Relaxed structures from a DFT study of these cases:
- GaCl3 adsorbed on bare TiN(100)
- the reaction GaCl3 → GaCl2* + Cl* on bare TiN(100)

They can include metastable forms and reference structures, such as a clean host or a free molecule. Learned potentials proposed many of the starting structures, and made any amorphous part.

A slab (Cl3GaN52Ti52), relaxed in r2SCAN+rVV10 with the first 52 atoms held:
108
Lattice="10.77 0 0 0 10.77 0 0 0 25" pbc="T T F"
N 0 0 6
Ti 2.071 0.414 6
N 4.142 0.828 6
Ti 6.214 1.243 6
N 8.285 1.657 6
Ti 10.356 2.071 6
N 1.657 2.485 6
Ti 3.728 2.9 6
N 5.799 3.314 6
Ti 7.87 3.728 6
N 9.942 4.142 6
Ti 1.243 4.557 6
N 3.314 4.971 6
Ti 5.385 5.385 6
N 7.456 5.799 6
Ti 9.527 6.214 6
N 0.828 6.628 6
Ti 2.9 7.042 6
N 4.971 7.456 6
Ti 7.042 7.87 6
N 9.113 8.285 6
Ti 0.414 8.699 6
N 2.485 9.113 6
Ti 4.557 9.527 6
N 6.628 9.942 6
Ti 8.699 10.356 6
Ti 0 0 8.112
N 2.071 0.414 8.112
Ti 4.142 0.828 8.112
N 6.214 1.243 8.112
Ti 8.285 1.657 8.112
N 10.356 2.071 8.112
Ti 1.657 2.485 8.112
N 3.728 2.9 8.112
Ti 5.799 3.314 8.112
N 7.87 3.728 8.112
Ti 9.942 4.142 8.112
N 1.243 4.557 8.112
Ti 3.314 4.971 8.112
N 5.385 5.385 8.112
Ti 7.456 5.799 8.112
N 9.527 6.214 8.112
Ti 0.828 6.628 8.112
N 2.9 7.042 8.112
Ti 4.971 7.456 8.112
N 7.042 7.87 8.112
Ti 9.113 8.285 8.112
N 0.414 8.699 8.112
Ti 2.485 9.113 8.112
N 4.557 9.527 8.112
Ti 6.628 9.942 8.112
N 8.699 10.356 8.112
N 10.768 0 10.239
Ti 2.092 0.418 10.216
Ti 6.194 1.239 10.248
N 8.279 1.655 10.245
Ti 10.355 2.071 10.228
N 1.663 2.487 10.243
Ti 3.754 2.887 10.236
Ti 7.85 3.717 10.221
N 9.94 4.14 10.24
Ti 1.251 4.557 10.226
N 3.318 4.968 10.245
Ti 5.389 5.366 10.229
N 7.454 5.8 10.244
Ti 9.527 6.211 10.231
N 0.83 6.628 10.24
Ti 2.902 7.047 10.229
N 4.971 7.457 10.247
Ti 7.036 7.886 10.23
N 9.11 8.284 10.242
Ti 0.41 8.698 10.229
N 2.49 9.115 10.243
Ti 4.575 9.551 10.235
Ti 8.67 10.353 10.22
N 4.142 0.83 10.267
N 5.801 3.309 10.267
N 6.625 9.945 10.268
Ti 10.768 0.002 12.227
Ti 8.285 1.656 12.245
Ti 1.656 2.485 12.24
Ti 9.946 4.14 12.232
Ti 3.32 4.972 12.241
Ti 7.455 5.791 12.239
Ti 0.829 6.628 12.239
Ti 4.973 7.461 12.242
Ti 9.109 8.287 12.242
Ti 2.483 9.115 12.239
N 2.042 0.409 12.307
N 6.214 1.243 12.343
N 3.716 2.912 12.345
N 7.893 3.733 12.327
N 7.045 7.855 12.349
N 4.549 9.512 12.345
N 8.719 10.358 12.324
Ti 4.129 0.826 12.382
N 10.356 2.07 12.385
Ti 5.801 3.31 12.405
N 1.243 4.558 12.384
N 5.383 5.399 12.35
N 9.529 6.211 12.385
N 2.899 7.043 12.384
N 0.412 8.7 12.385
Ti 6.627 9.947 12.406
Cl 3.681 0.731 14.828
Cl 6 3.374 14.838
Cl 6.844 9.965 14.836
Ga 5.7 1.139 16.268

A slab (Cl3GaN52Ti52), relaxed in r2SCAN+rVV10 with the first 52 atoms held:
108
Lattice="10.77 0 0 0 10.77 0 0 0 25" pbc="T T F"
N 0 0 6
Ti 2.071 0.414 6
N 4.142 0.828 6
Ti 6.214 1.243 6
N 8.285 1.657 6
Ti 10.356 2.071 6
N 1.657 2.485 6
Ti 3.728 2.9 6
N 5.799 3.314 6
Ti 7.87 3.728 6
N 9.942 4.142 6
Ti 1.243 4.557 6
N 3.314 4.971 6
Ti 5.385 5.385 6
N 7.456 5.799 6
Ti 9.527 6.214 6
N 0.828 6.628 6
Ti 2.9 7.042 6
N 4.971 7.456 6
Ti 7.042 7.87 6
N 9.113 8.285 6
Ti 0.414 8.699 6
N 2.485 9.113 6
Ti 4.557 9.527 6
N 6.628 9.942 6
Ti 8.699 10.356 6
Ti 0 0 8.112
N 2.071 0.414 8.112
Ti 4.142 0.828 8.112
N 6.214 1.243 8.112
Ti 8.285 1.657 8.112
N 10.356 2.071 8.112
Ti 1.657 2.485 8.112
N 3.728 2.9 8.112
Ti 5.799 3.314 8.112
N 7.87 3.728 8.112
Ti 9.942 4.142 8.112
N 1.243 4.557 8.112
Ti 3.314 4.971 8.112
N 5.385 5.385 8.112
Ti 7.456 5.799 8.112
N 9.527 6.214 8.112
Ti 0.828 6.628 8.112
N 2.9 7.042 8.112
Ti 4.971 7.456 8.112
N 7.042 7.87 8.112
Ti 9.113 8.285 8.112
N 0.414 8.699 8.112
Ti 2.485 9.113 8.112
N 4.557 9.527 8.112
Ti 6.628 9.942 8.112
N 8.699 10.356 8.112
N 10.768 0.001 10.244
Ti 2.071 0.412 10.231
N 4.144 0.829 10.24
Ti 6.217 1.248 10.229
N 8.286 1.659 10.247
Ti 10.35 2.087 10.23
N 1.654 2.485 10.242
Ti 3.723 2.899 10.229
N 5.803 3.316 10.243
Ti 7.889 3.753 10.234
Ti 1.214 4.553 10.22
N 3.311 4.971 10.239
Ti 5.406 5.389 10.216
Ti 9.508 6.211 10.247
N 0.823 6.625 10.245
Ti 2.899 7.042 10.228
N 4.977 7.457 10.242
Ti 7.068 7.858 10.236
Ti 0.393 8.688 10.221
N 2.483 9.111 10.241
Ti 4.565 9.528 10.226
N 6.632 9.939 10.245
Ti 8.702 10.337 10.228
N 9.938 4.146 10.268
N 7.456 5.8 10.267
N 9.114 8.28 10.268
Ti 4.143 0.829 12.238
Ti 8.288 1.664 12.241
Ti 1.651 2.487 12.242
Ti 5.797 3.315 12.239
Ti 3.312 4.972 12.228
Ti 0.831 6.629 12.243
Ti 4.969 7.455 12.239
Ti 2.491 9.112 12.233
Ti 6.634 9.943 12.243
Ti 10.768 10.76 12.24
N 10.359 2.056 12.35
N 7.863 3.713 12.344
N 1.263 4.559 12.323
N 5.355 5.38 12.307
N 9.528 6.214 12.342
N 7.03 7.882 12.345
N 0.438 8.703 12.327
N 8.697 10.37 12.35
N 2.072 0.412 12.385
N 6.213 1.244 12.385
N 3.726 2.901 12.385
Ti 9.94 4.149 12.404
Ti 7.441 5.797 12.384
N 2.9 7.041 12.385
Ti 9.115 8.278 12.405
N 4.557 9.529 12.384
Cl 10.16 4.174 14.836
Cl 6.993 5.706 14.828
Cl 9.325 8.341 14.837
Ga 9.013 6.11 16.271

A slab (Cl3GaN52Ti52), relaxed in r2SCAN+rVV10 with the first 52 atoms held:
108
Lattice="10.77 0 0 0 10.77 0 0 0 25" pbc="T T F"
N 0 0 6
Ti 2.071 0.414 6
N 4.142 0.828 6
Ti 6.214 1.243 6
N 8.285 1.657 6
Ti 10.356 2.071 6
N 1.657 2.485 6
Ti 3.728 2.9 6
N 5.799 3.314 6
Ti 7.87 3.728 6
N 9.942 4.142 6
Ti 1.243 4.557 6
N 3.314 4.971 6
Ti 5.385 5.385 6
N 7.456 5.799 6
Ti 9.527 6.214 6
N 0.828 6.628 6
Ti 2.9 7.042 6
N 4.971 7.456 6
Ti 7.042 7.87 6
N 9.113 8.285 6
Ti 0.414 8.699 6
N 2.485 9.113 6
Ti 4.557 9.527 6
N 6.628 9.942 6
Ti 8.699 10.356 6
Ti 0 0 8.112
N 2.071 0.414 8.112
Ti 4.142 0.828 8.112
N 6.214 1.243 8.112
Ti 8.285 1.657 8.112
N 10.356 2.071 8.112
Ti 1.657 2.485 8.112
N 3.728 2.9 8.112
Ti 5.799 3.314 8.112
N 7.87 3.728 8.112
Ti 9.942 4.142 8.112
N 1.243 4.557 8.112
Ti 3.314 4.971 8.112
N 5.385 5.385 8.112
Ti 7.456 5.799 8.112
N 9.527 6.214 8.112
Ti 0.828 6.628 8.112
N 2.9 7.042 8.112
Ti 4.971 7.456 8.112
N 7.042 7.87 8.112
Ti 9.113 8.285 8.112
N 0.414 8.699 8.112
Ti 2.485 9.113 8.112
N 4.557 9.527 8.112
Ti 6.628 9.942 8.112
N 8.699 10.356 8.112
N 0.001 0.001 10.245
Ti 2.086 0.42 10.23
Ti 6.208 1.263 10.24
Ti 10.339 2.066 10.229
N 1.658 2.485 10.246
Ti 3.752 2.883 10.235
N 5.8 3.313 10.239
Ti 7.856 3.705 10.236
N 9.939 4.137 10.245
Ti 1.249 4.554 10.228
N 3.317 4.967 10.245
Ti 5.389 5.365 10.224
N 7.457 5.794 10.245
Ti 9.527 6.207 10.226
N 0.829 6.626 10.241
Ti 2.9 7.046 10.227
N 4.971 7.459 10.24
Ti 7.041 7.871 10.223
N 9.111 8.288 10.242
Ti 0.413 8.7 10.229
N 2.486 9.116 10.244
Ti 4.554 9.553 10.228
N 6.626 9.946 10.246
Ti 8.69 10.377 10.228
N 4.145 0.831 10.266
N 8.28 1.658 10.267
Ti 1.663 2.483 12.241
Ti 9.941 4.137 12.243
Ti 3.31 4.975 12.243
Ti 7.459 5.805 12.242
Ti 0.827 6.628 12.239
Ti 4.974 7.455 12.233
Ti 9.11 8.282 12.236
Ti 2.488 9.115 12.243
Ti 6.627 9.94 12.246
Ti 10.765 10.769 12.241
N 6.216 1.232 12.297
N 3.714 2.912 12.345
Ti 5.793 3.343 12.343
N 7.88 3.744 12.345
N 4.558 9.511 12.346
N 8.703 10.338 12.347
N 2.062 0.411 12.361
Ti 4.14 0.818 12.4
Ti 8.292 1.649 12.399
N 10.364 2.072 12.361
N 1.244 4.558 12.383
N 5.382 5.399 12.366
N 9.529 6.213 12.384
N 2.899 7.043 12.383
N 7.042 7.87 12.381
N 0.413 8.697 12.382
Cl 4.311 0.799 14.846
Cl 8.14 1.568 14.846
Ga 5.906 2.782 14.94
Cl 5.82 3.214 17.068

A slab (Cl3GaN52Ti52), relaxed in r2SCAN+rVV10 with the first 52 atoms held:
108
Lattice="10.77 0 0 0 10.77 0 0 0 25" pbc="T T F"
N 0 0 6
Ti 2.071 0.414 6
N 4.142 0.828 6
Ti 6.214 1.243 6
N 8.285 1.657 6
Ti 10.356 2.071 6
N 1.657 2.485 6
Ti 3.728 2.9 6
N 5.799 3.314 6
Ti 7.87 3.728 6
N 9.942 4.142 6
Ti 1.243 4.557 6
N 3.314 4.971 6
Ti 5.385 5.385 6
N 7.456 5.799 6
Ti 9.527 6.214 6
N 0.828 6.628 6
Ti 2.9 7.042 6
N 4.971 7.456 6
Ti 7.042 7.87 6
N 9.113 8.285 6
Ti 0.414 8.699 6
N 2.485 9.113 6
Ti 4.557 9.527 6
N 6.628 9.942 6
Ti 8.699 10.356 6
Ti 0 0 8.112
N 2.071 0.414 8.112
Ti 4.142 0.828 8.112
N 6.214 1.243 8.112
Ti 8.285 1.657 8.112
N 10.356 2.071 8.112
Ti 1.657 2.485 8.112
N 3.728 2.9 8.112
Ti 5.799 3.314 8.112
N 7.87 3.728 8.112
Ti 9.942 4.142 8.112
N 1.243 4.557 8.112
Ti 3.314 4.971 8.112
N 5.385 5.385 8.112
Ti 7.456 5.799 8.112
N 9.527 6.214 8.112
Ti 0.828 6.628 8.112
N 2.9 7.042 8.112
Ti 4.971 7.456 8.112
N 7.042 7.87 8.112
Ti 9.113 8.285 8.112
N 0.414 8.699 8.112
Ti 2.485 9.113 8.112
N 4.557 9.527 8.112
Ti 6.628 9.942 8.112
N 8.699 10.356 8.112
N 10.767 0.001 10.246
Ti 2.083 0.418 10.237
Ti 10.332 2.066 10.232
N 1.658 2.484 10.247
Ti 3.754 2.892 10.23
Ti 7.856 3.694 10.227
N 9.937 4.136 10.242
Ti 1.246 4.554 10.227
N 3.314 4.97 10.24
Ti 5.388 5.368 10.211
N 7.458 5.796 10.238
Ti 9.531 6.205 10.223
N 0.828 6.627 10.238
Ti 2.897 7.048 10.226
N 4.97 7.458 10.236
Ti 7.04 7.891 10.21
N 9.113 8.287 10.24
Ti 0.41 8.7 10.225
N 2.489 9.118 10.243
Ti 4.573 9.551 10.228
Ti 8.674 10.374 10.232
N 4.149 0.833 10.259
Ti 6.221 1.244 10.285
N 8.279 1.653 10.273
N 5.801 3.31 10.263
N 6.626 9.946 10.262
Ti 0.002 0 12.241
Ti 1.655 2.488 12.239
Ti 9.94 4.141 12.239
Ti 3.308 4.975 12.238
Ti 7.462 5.81 12.228
Ti 0.829 6.626 12.237
Ti 4.965 7.452 12.229
Ti 9.124 8.276 12.236
Ti 2.483 9.111 12.239
Ti 4.136 0.831 12.3
N 3.71 2.907 12.34
N 7.878 3.747 12.326
N 5.378 5.424 12.299
N 7.052 7.833 12.299
N 4.541 9.518 12.336
N 8.715 10.337 12.33
N 2.068 0.414 12.39
N 6.216 1.243 12.414
Ti 8.28 1.652 12.412
N 10.368 2.073 12.362
Ti 5.792 3.392 12.382
N 1.242 4.557 12.383
N 9.531 6.209 12.381
N 2.897 7.046 12.383
N 0.416 8.696 12.383
Ti 6.648 9.867 12.381
Ga 5.722 1.143 14.799
Cl 5.652 3.785 14.791
Cl 6.671 9.451 14.791
Cl 8.21 1.641 14.86

A slab (Cl3GaN52Ti52), relaxed in r2SCAN+rVV10 with the first 52 atoms held:
108
Lattice="10.77 0 0 0 10.77 0 0 0 25" pbc="T T F"
N 0 0 6
Ti 2.071 0.414 6
N 4.142 0.828 6
Ti 6.214 1.243 6
N 8.285 1.657 6
Ti 10.356 2.071 6
N 1.657 2.485 6
Ti 3.728 2.9 6
N 5.799 3.314 6
Ti 7.87 3.728 6
N 9.942 4.142 6
Ti 1.243 4.557 6
N 3.314 4.971 6
Ti 5.385 5.385 6
N 7.456 5.799 6
Ti 9.527 6.214 6
N 0.828 6.628 6
Ti 2.9 7.042 6
N 4.971 7.456 6
Ti 7.042 7.87 6
N 9.113 8.285 6
Ti 0.414 8.699 6
N 2.485 9.113 6
Ti 4.557 9.527 6
N 6.628 9.942 6
Ti 8.699 10.356 6
Ti 0 0 8.112
N 2.071 0.414 8.112
Ti 4.142 0.828 8.112
N 6.214 1.243 8.112
Ti 8.285 1.657 8.112
N 10.356 2.071 8.112
Ti 1.657 2.485 8.112
N 3.728 2.9 8.112
Ti 5.799 3.314 8.112
N 7.87 3.728 8.112
Ti 9.942 4.142 8.112
N 1.243 4.557 8.112
Ti 3.314 4.971 8.112
N 5.385 5.385 8.112
Ti 7.456 5.799 8.112
N 9.527 6.214 8.112
Ti 0.828 6.628 8.112
N 2.9 7.042 8.112
Ti 4.971 7.456 8.112
N 7.042 7.87 8.112
Ti 9.113 8.285 8.112
N 0.414 8.699 8.112
Ti 2.485 9.113 8.112
N 4.557 9.527 8.112
Ti 6.628 9.942 8.112
N 8.699 10.356 8.112
Ti 2.05 0.415 10.221
N 4.141 0.828 10.236
Ti 6.232 1.245 10.224
N 8.283 1.66 10.24
N 1.651 2.483 10.242
Ti 3.721 2.9 10.223
N 5.801 3.315 10.238
Ti 7.891 3.717 10.241
Ti 1.231 4.546 10.222
N 3.314 4.97 10.235
Ti 5.392 5.388 10.216
N 7.461 5.797 10.242
Ti 9.531 6.196 10.235
N 0.829 6.63 10.238
Ti 2.903 7.04 10.217
N 4.973 7.456 10.234
Ti 7.043 7.873 10.216
N 9.114 8.286 10.243
Ti 0.411 8.714 10.235
N 2.486 9.114 10.235
Ti 4.556 9.524 10.215
N 6.632 9.941 10.237
Ti 8.711 10.378 10.24
N 10.766 0.003 10.254
Ti 10.338 2.067 10.306
N 9.944 4.137 10.254
Ti 4.158 0.818 12.224
Ti 1.736 2.493 12.236
Ti 5.772 3.33 12.232
Ti 3.315 4.986 12.228
Ti 7.443 5.799 12.237
Ti 0.844 6.654 12.232
Ti 4.973 7.454 12.231
Ti 9.103 8.265 12.238
Ti 2.51 9.109 12.23
Ti 6.622 9.918 12.231
N 2.09 0.412 12.342
Ti 8.164 1.641 12.292
Ti 9.952 4.242 12.297
N 1.263 4.565 12.343
Ti 0.032 10.677 12.297
N 6.182 1.234 12.352
N 3.728 2.903 12.392
N 7.858 3.739 12.364
N 5.384 5.39 12.382
N 9.527 6.228 12.395
N 2.909 7.043 12.382
N 7.038 7.868 12.383
N 0.426 8.687 12.394
N 4.559 9.522 12.383
N 8.693 10.341 12.364
N 10.364 2.073 12.547
Ga 10.08 2.016 14.444
Cl 7.963 1.599 14.951
Cl 0.414 0.245 15.126
Cl 10.422 4.073 15.127

A slab (Cl3GaN52Ti52), relaxed in r2SCAN+rVV10 with the first 52 atoms held:
108
Lattice="10.77 0 0 0 10.77 0 0 0 25" pbc="T T F"
N 0 0 6
Ti 2.071 0.414 6
N 4.142 0.828 6
Ti 6.214 1.243 6
N 8.285 1.657 6
Ti 10.356 2.071 6
N 1.657 2.485 6
Ti 3.728 2.9 6
N 5.799 3.314 6
Ti 7.87 3.728 6
N 9.942 4.142 6
Ti 1.243 4.557 6
N 3.314 4.971 6
Ti 5.385 5.385 6
N 7.456 5.799 6
Ti 9.527 6.214 6
N 0.828 6.628 6
Ti 2.9 7.042 6
N 4.971 7.456 6
Ti 7.042 7.87 6
N 9.113 8.285 6
Ti 0.414 8.699 6
N 2.485 9.113 6
Ti 4.557 9.527 6
N 6.628 9.942 6
Ti 8.699 10.356 6
Ti 0 0 8.112
N 2.071 0.414 8.112
Ti 4.142 0.828 8.112
N 6.214 1.243 8.112
Ti 8.285 1.657 8.112
N 10.356 2.071 8.112
Ti 1.657 2.485 8.112
N 3.728 2.9 8.112
Ti 5.799 3.314 8.112
N 7.87 3.728 8.112
Ti 9.942 4.142 8.112
N 1.243 4.557 8.112
Ti 3.314 4.971 8.112
N 5.385 5.385 8.112
Ti 7.456 5.799 8.112
N 9.527 6.214 8.112
Ti 0.828 6.628 8.112
N 2.9 7.042 8.112
Ti 4.971 7.456 8.112
N 7.042 7.87 8.112
Ti 9.113 8.285 8.112
N 0.414 8.699 8.112
Ti 2.485 9.113 8.112
N 4.557 9.527 8.112
Ti 6.628 9.942 8.112
N 8.699 10.356 8.112
Ti 2.075 0.396 10.231
N 4.143 0.826 10.242
Ti 6.214 1.237 10.217
N 8.283 1.656 10.235
Ti 10.352 2.071 10.218
N 1.656 2.483 10.236
Ti 3.726 2.908 10.227
N 5.798 3.315 10.238
Ti 7.868 3.725 10.217
N 9.942 4.141 10.235
Ti 1.248 4.569 10.217
N 3.312 4.976 10.246
Ti 5.373 5.399 10.231
N 7.457 5.798 10.238
Ti 9.535 6.214 10.227
N 0.833 6.631 10.246
N 4.969 7.454 10.248
Ti 7.021 7.867 10.23
N 9.113 8.284 10.239
Ti 0.438 8.696 10.228
N 2.489 9.113 10.248
Ti 4.544 9.505 10.243
N 6.625 9.939 10.239
Ti 8.701 10.357 10.217
N 0 10.768 10.237
Ti 2.909 7.056 10.3
Ti 10.745 0.003 12.231
Ti 4.155 0.85 12.237
Ti 8.282 1.659 12.231
Ti 1.645 2.466 12.229
Ti 5.811 3.313 12.232
Ti 9.942 4.125 12.23
Ti 3.31 4.888 12.249
Ti 7.482 5.782 12.233
Ti 0.751 6.608 12.248
Ti 9.097 8.291 12.23
Ti 6.631 9.96 12.234
N 1.234 4.544 12.345
Ti 5.08 7.458 12.305
Ti 2.461 9.217 12.304
N 2.061 0.436 12.37
N 6.218 1.245 12.383
N 10.349 2.07 12.382
N 3.728 2.897 12.394
N 7.871 3.722 12.382
N 5.394 5.368 12.352
N 9.526 6.206 12.394
N 7.066 7.874 12.37
N 0.397 8.699 12.352
N 4.565 9.542 12.366
N 8.697 10.36 12.382
N 2.892 7.029 12.574
Ga 3.019 7.218 14.485
Cl 5.176 7.307 14.982
Cl 2.273 9.244 14.983
Cl 1.957 5.621 15.484

A slab (Cl3GaN52Ti52), relaxed in r2SCAN+rVV10 with the first 52 atoms held:
108
Lattice="10.77 0 0 0 10.77 0 0 0 25" pbc="T T F"
N 0 0 6
Ti 2.071 0.414 6
N 4.142 0.828 6
Ti 6.214 1.243 6
N 8.285 1.657 6
Ti 10.356 2.071 6
N 1.657 2.485 6
Ti 3.728 2.9 6
N 5.799 3.314 6
Ti 7.87 3.728 6
N 9.942 4.142 6
Ti 1.243 4.557 6
N 3.314 4.971 6
Ti 5.385 5.385 6
N 7.456 5.799 6
Ti 9.527 6.214 6
N 0.828 6.628 6
Ti 2.9 7.042 6
N 4.971 7.456 6
Ti 7.042 7.87 6
N 9.113 8.285 6
Ti 0.414 8.699 6
N 2.485 9.113 6
Ti 4.557 9.527 6
N 6.628 9.942 6
Ti 8.699 10.356 6
Ti 0 0 8.112
N 2.071 0.414 8.112
Ti 4.142 0.828 8.112
N 6.214 1.243 8.112
Ti 8.285 1.657 8.112
N 10.356 2.071 8.112
Ti 1.657 2.485 8.112
N 3.728 2.9 8.112
Ti 5.799 3.314 8.112
N 7.87 3.728 8.112
Ti 9.942 4.142 8.112
N 1.243 4.557 8.112
Ti 3.314 4.971 8.112
N 5.385 5.385 8.112
Ti 7.456 5.799 8.112
N 9.527 6.214 8.112
Ti 0.828 6.628 8.112
N 2.9 7.042 8.112
Ti 4.971 7.456 8.112
N 7.042 7.87 8.112
Ti 9.113 8.285 8.112
N 0.414 8.699 8.112
Ti 2.485 9.113 8.112
N 4.557 9.527 8.112
Ti 6.628 9.942 8.112
N 8.699 10.356 8.112
N 10.769 0.001 10.245
Ti 2.079 0.423 10.231
Ti 10.337 2.068 10.231
N 1.654 2.486 10.244
Ti 3.73 2.92 10.222
N 5.8 3.309 10.245
Ti 7.865 3.706 10.222
N 9.945 4.141 10.241
Ti 1.269 4.561 10.223
Ti 5.363 5.379 10.225
N 7.452 5.797 10.241
Ti 9.531 6.209 10.224
N 0.828 6.628 10.241
Ti 2.902 7.021 10.223
N 4.97 7.456 10.242
Ti 7.039 7.889 10.223
N 9.113 8.288 10.242
Ti 0.412 8.7 10.225
N 2.489 9.112 10.243
Ti 4.571 9.533 10.23
Ti 8.679 10.371 10.238
N 4.146 0.833 10.251
Ti 6.226 1.226 10.266
N 8.282 1.656 10.262
N 3.315 4.971 10.269
N 6.627 9.94 10.258
Ti 0.007 0.001 12.241
Ti 1.657 2.494 12.24
Ti 5.786 3.345 12.247
Ti 9.934 4.145 12.234
Ti 7.465 5.805 12.225
Ti 0.832 6.625 12.24
Ti 4.963 7.444 12.243
Ti 9.122 8.28 12.238
Ti 2.481 9.118 12.233
Ti 4.12 0.829 12.262
N 3.725 2.895 12.326
N 7.867 3.75 12.332
N 1.228 4.556 12.336
N 5.397 5.389 12.344
N 2.894 7.056 12.338
N 7.048 7.846 12.337
N 4.537 9.519 12.342
N 8.716 10.345 12.349
N 2.069 0.417 12.39
N 6.218 1.237 12.397
Ti 8.303 1.665 12.373
N 10.369 2.078 12.356
N 9.529 6.212 12.382
N 0.416 8.698 12.382
Ti 6.632 9.898 12.362
Ti 3.307 4.972 12.481
Ga 5.884 1.269 14.799
Cl 3.301 4.968 14.8
Cl 8.267 1.854 14.865
Cl 6.568 9.699 14.85
